Relaxed surfaces of Li2ZnGeS2Se2 (Pmn21)

Miller indices refer to the conventional cell with roughly a = 7.9 Å, b = 6.8 Å, c = 6.4 Å. A slab's termination, or an adsorbate's site, needn't be the most stable one. Unless it was free, the lattice is the bulk crystal's, which may come from another functional.

A (010) slab (4 Ge, 8 Li, 8 S, 8 Se and 4 Zn atoms), relaxed in r2SCAN+rVV10:
32
Lattice="6.3191 0 0 0 7.6985 0 0 0 25.6492" pbc="T T F"
Se 3.817 1.9 6.883
Se 3.817 5.799 6.883
Li 6.29 1.937 7.339
Li 6.29 5.761 7.339
Ge 3.201 0 8.132
S 0.948 0 8.205
Zn 3.234 3.849 8.278
S 0.854 3.849 8.4
S 4.004 0 10.214
Zn 0.02 0 10.324
S 4.105 3.849 10.432
Ge 0.014 3.849 10.457
Li 3.297 1.885 11.506
Li 3.297 5.814 11.506
Se 0.764 1.953 11.639
Se 0.764 5.746 11.639
Se 3.923 1.896 14.01
Se 3.923 5.802 14.01
Li 0.138 1.965 14.143
Li 0.138 5.734 14.143
S 0.945 0 15.217
Ge 3.174 0 15.192
Zn 3.179 3.849 15.325
S 0.845 3.849 15.435
S 4.013 0 17.249
Zn 0.074 0 17.372
S 4.108 3.849 17.444
Ge 0.041 3.849 17.517
Li 3.131 1.912 18.31
Li 3.131 5.786 18.31
Se 0.657 1.95 18.766
Se 0.657 5.749 18.766

A (120) slab (8 Ge, 16 Li, 16 S, 16 Se and 8 Zn atoms), relaxed in r2SCAN+rVV10:
64
Lattice="6.3191 0 0 0 16.919 0 0 0 27.7758" pbc="T T F"
Se 3.818 0.666 6.934
Li 6.295 1.04 7.323
S 0.84 3.227 7.36
Zn 2.979 2.692 7.877
Se 3.813 14.123 8.493
Ge 3.184 16.348 8.85
Li 6.287 14.303 8.915
S 0.933 16.431 8.851
S 4.115 4.075 9.247
Ge 0.074 4.079 9.275
Se 0.665 6.282 9.479
Li 3.145 6.227 9.645
Se 3.825 10.612 10.099
Li 6.31 10.8 10.494
Zn 3.23 12.945 10.585
S 3.988 0.393 10.695
S 0.852 13.003 10.671
Zn 0.018 0.416 10.786
Se 0.77 2.729 11.119
Li 3.328 2.708 11.106
Li 0.208 7.116 11.823
Se 3.97 7.249 11.812
S 0.958 9.38 12.077
Ge 3.194 9.465 12.056
Ge 0.018 13.879 12.538
S 4.108 13.894 12.512
Li 3.309 16.134 12.68
Se 0.766 16.102 12.794
Li 0.163 3.73 13.421
Se 3.937 3.696 13.394
Zn 3.184 6.034 13.793
S 0.85 5.98 13.851
S 4.01 10.344 13.925
Zn 0.024 10.289 13.983
Se 0.778 12.627 14.382
Li 3.323 12.593 14.355
Se 3.926 0.221 14.982
Li 0.15 0.189 15.096
Ge 3.178 2.444 15.238
S 0.949 2.429 15.264
Ge 0.034 6.858 15.72
S 4.117 6.943 15.699
Se 0.81 9.074 15.964
Li 3.367 9.207 15.953
Li 0.168 13.616 16.67
Se 3.929 13.594 16.656
Zn 3.178 15.907 16.99
S 4.011 3.32 17.105
S 0.829 15.93 17.08
Zn 0.071 3.378 17.191
Li 3.151 5.523 17.282
Se 0.665 5.711 17.677
Li 6.304 10.096 18.131
Se 3.825 10.041 18.297
S 0.955 12.248 18.529
Ge 3.233 12.244 18.501
Li 3.127 2.02 18.86
S 4.093 16.811 18.925
Ge 0.024 16.894 18.926
Se 0.653 2.2 19.282
Zn 6.139 13.631 19.899
S 3.999 13.096 20.416
Li 3.136 15.284 20.452
Se 0.658 15.657 20.842

A (110) slab (4 Ge, 8 Li, 8 S, 8 Se and 4 Zn atoms), relaxed in r2SCAN+rVV10:
32
Lattice="6.3191 0 0 0 10.414 0 0 0 23.2732" pbc="T T F"
S 0.84 2.274 6.938
Se 3.834 10.138 7.326
Li 0.011 0.151 7.57
Zn 2.984 1.944 7.587
Se 0.662 5.853 7.998
Li 3.138 5.843 8.191
Ge 0.076 3.689 8.485
S 4.118 3.683 8.461
S 0.943 9.574 9.506
Ge 3.181 9.611 9.537
Li 0.208 7.334 9.995
Se 3.959 7.443 9.993
Se 0.782 2.971 10.648
Li 3.347 3.008 10.68
Zn 0.018 0.658 11.008
S 3.993 0.68 10.979
S 0.833 6.888 12.294
Zn 3.178 6.91 12.265
Li 0.187 4.561 12.593
Se 3.941 4.597 12.625
Se 0.799 0.125 13.28
Li 3.367 0.234 13.279
Ge 0.021 8.372 13.737
S 4.102 8.409 13.768
S 0.959 3.885 14.812
Ge 3.236 3.879 14.788
Li 6.298 1.725 15.083
Se 3.821 1.716 15.275
Zn 6.144 5.625 15.686
Li 3.171 7.417 15.703
Se 0.674 7.844 15.948
S 3.999 5.295 16.335

A (230) slab (12 Ge, 24 Li, 24 S, 24 Se and 12 Zn atoms), relaxed in r2SCAN+rVV10 with the first 52 atoms held:
96
Lattice="6.3191 0 0 0 27.0211 0 0 0 27.9342" pbc="T T F"
Se 0.739 16.321 10.941
Se 3.899 7.41 10.999
S 0.916 9.626 10.99
Ge 3.147 9.644 11.02
S 4.076 14.105 10.95
Se 3.899 20.876 11.026
Li 0.112 20.953 11.046
Li 0.112 7.392 11.077
Zn 3.147 23.227 11.139
S 0.807 23.237 11.156
S 3.966 10.714 12.782
Zn 6.307 10.725 12.799
Li 3.271 12.998 12.892
Se 0.739 13.076 12.912
S 4.076 24.326 12.948
Ge 6.307 24.307 12.918
Se 0.739 26.541 12.939
Li 3.271 26.56 12.861
Se 3.899 4.075 13.024
Li 0.112 4.153 13.044
Se 3.899 17.631 12.997
S 0.916 19.846 12.988
Ge 3.147 19.865 13.019
Zn 3.147 6.426 13.137
Li 0.112 17.613 13.075
S 0.807 6.437 13.154
S 3.966 20.935 14.78
Zn 6.307 20.945 14.798
S 4.076 7.525 14.946
Ge 6.307 7.507 14.916
Se 0.739 9.741 14.937
Li 3.271 9.759 14.859
Li 3.271 23.219 14.89
Se 0.739 23.296 14.91
Se 3.899 0.83 14.995
S 0.916 3.046 14.986
Ge 3.147 3.064 15.017
Se 3.899 14.296 15.022
Li 0.112 14.373 15.042
Li 0.112 0.812 15.073
Zn 3.147 16.647 15.135
S 0.807 16.657 15.152
S 3.966 4.134 16.778
Zn 6.307 4.145 16.796
Li 3.271 6.418 16.888
Se 0.739 6.496 16.908
S 4.076 17.746 16.944
Ge 6.307 17.727 16.914
Se 0.739 19.961 16.935
Li 3.271 19.98 16.858
Se 3.899 11.051 16.993
S 0.916 13.266 16.984
Se 3.772 0.35 6.961
S 0.783 2.953 7.085
Li 6.245 0.776 7.301
Zn 2.919 2.467 7.661
Ge 0.013 4.01 8.896
S 4.053 3.987 8.875
Se 0.588 6.226 8.851
Se 3.797 10.568 8.945
Se 3.761 24.109 8.913
Li 3.062 6.157 8.972
Ge 3.14 26.363 9.006
S 0.889 26.454 8.988
S 0.785 13.121 9.083
Li 6.287 10.921 9.265
Li 6.231 24.358 9.287
Zn 2.93 12.683 9.636
S 3.944 0.491 10.742
Zn 6.295 0.54 10.816
Li 3.274 2.832 10.872
Se 0.718 2.878 10.879
Ge 0.041 14.147 10.923
Li 3.19 16.299 10.986
Li 0.031 11.073 16.948
Ge 3.2 13.224 17.011
Li 0.115 24.539 17.062
Se 3.878 24.494 17.055
Zn 3.136 26.832 17.118
S 0.784 26.88 17.193
Zn 6.09 14.688 18.298
Li 3.071 3.014 18.647
Li 3.128 16.45 18.67
S 4.049 0.917 18.946
Ge 6.299 1.009 18.928
S 3.945 14.25 18.851
Se 0.601 3.263 19.021
Se 0.637 16.804 18.989
Li 6.221 21.215 18.962
Ge 3.173 23.361 19.039
Se 3.748 21.145 19.083
S 0.894 23.385 19.059
Zn 6.078 24.905 20.273
Li 3.085 26.595 20.633
S 3.943 24.419 20.849
Se 0.613 0.001 20.973

A (100) slab (4 Ge, 8 Li, 8 S, 8 Se and 4 Zn atoms), relaxed in r2SCAN+rVV10:
32
Lattice="6.3191 0 0 0 7.0132 0 0 0 29.5165" pbc="T T F"
Li 3.034 2.309 7.12
Se 0.612 2.666 7.133
S 0.838 6.202 8.757
S 4.131 1.244 8.889
Ge 0.107 1.298 8.884
Zn 2.954 6.427 9.466
Li 0.218 4.855 10.67
Se 0.755 2.331 10.937
Li 3.301 2.317 10.903
Se 3.965 4.813 10.921
Zn 0.014 0.964 12.813
S 3.984 0.982 12.826
S 0.944 5.855 12.768
Ge 3.172 5.93 12.86
Se 3.927 4.743 14.735
Li 3.31 2.231 14.764
Se 0.767 2.27 14.781
Li 0.15 4.782 14.753
Ge 0.013 1.084 16.657
S 4.103 1.158 16.748
S 0.824 6.032 16.691
Zn 3.173 6.049 16.704
Se 0.806 2.2 18.595
Li 0.141 4.696 18.613
Se 3.914 4.683 18.58
Li 3.378 2.158 18.846
Zn 6.114 0.586 20.051
Ge 3.266 5.715 20.633
S 0.971 5.769 20.628
S 3.998 0.812 20.76
Se 3.772 4.347 22.384
Li 6.194 4.704 22.397

A (010) slab (6 Ge, 12 Li, 12 S, 12 Se and 6 Zn atoms), relaxed in r2SCAN+rVV10 with the first 16 atoms held:
48
Lattice="6.3191 0 0 0 7.6985 0 0 0 32.6623" pbc="T T F"
Se 3.899 1.898 14.043
Se 3.899 5.8 14.043
Li 0.112 1.954 14.1
Li 0.112 5.744 14.1
S 0.916 0 15.186
Ge 3.147 0 15.221
S 0.807 3.849 15.38
Zn 3.147 3.849 15.36
S 3.966 0 17.282
Zn 6.307 0 17.303
Ge 6.307 3.849 17.441
S 4.076 3.849 17.477
Li 3.271 1.895 18.562
Se 0.739 1.951 18.619
Se 0.739 5.747 18.619
Li 3.271 5.804 18.562
Se 3.802 1.901 6.885
Se 3.802 5.797 6.885
Li 6.275 1.939 7.33
Li 6.275 5.759 7.33
Ge 3.184 0 8.132
S 0.932 0 8.19
Zn 3.222 3.849 8.282
S 0.84 3.849 8.394
S 3.986 0 10.215
Zn 0.002 0 10.307
S 4.091 3.849 10.437
Ge 6.318 3.849 10.45
Li 3.293 1.885 11.525
Li 3.293 5.814 11.525
Se 0.754 1.949 11.622
Se 0.754 5.749 11.622
Se 3.914 1.9 21.04
Se 3.914 5.799 21.04
Li 0.134 1.965 21.137
Li 0.134 5.734 21.137
S 0.932 0 22.225
Ge 3.159 0 22.212
S 0.826 3.849 22.448
Zn 3.161 3.849 22.356
S 3.999 0 24.269
Zn 0.062 0 24.38
Ge 0.025 3.849 24.531
S 4.092 3.849 24.472
Li 3.116 1.91 25.332
Li 3.116 5.788 25.332
Se 0.642 1.948 25.778
Se 0.642 5.75 25.778
